Relaxed structures from a DFT study of gaseous NbS2; name: niobium disulfide

They can include metastable forms and fragments. An ion may have rearranged or come apart. Learned potentials proposed many of the starting structures.

The neutral form of NbS2 (1 Nb and 2 S atoms, doublet), relaxed in ωB97X-D3(BJ):
3
pbc="F F F"
Nb -0.216 -0.676 0.42
S 1.72 0.191 0.382
S -1.504 0.485 -0.802

The cation of NbS2 (1 Nb and 2 S atoms, charge +1, singlet), relaxed in ωB97X-D3(BJ):
3
pbc="F F F"
Nb -0.23 -0.691 0.435
S 1.655 0.189 0.348
S -1.425 0.502 -0.782

The anion of NbS2 (1 Nb and 2 S atoms, charge -1, triplet), relaxed in ωB97X-D3(BJ):
3
pbc="F F F"
Nb -0.175 -0.555 0.366
S 1.902 0.142 0.48
S -1.727 0.413 -0.845
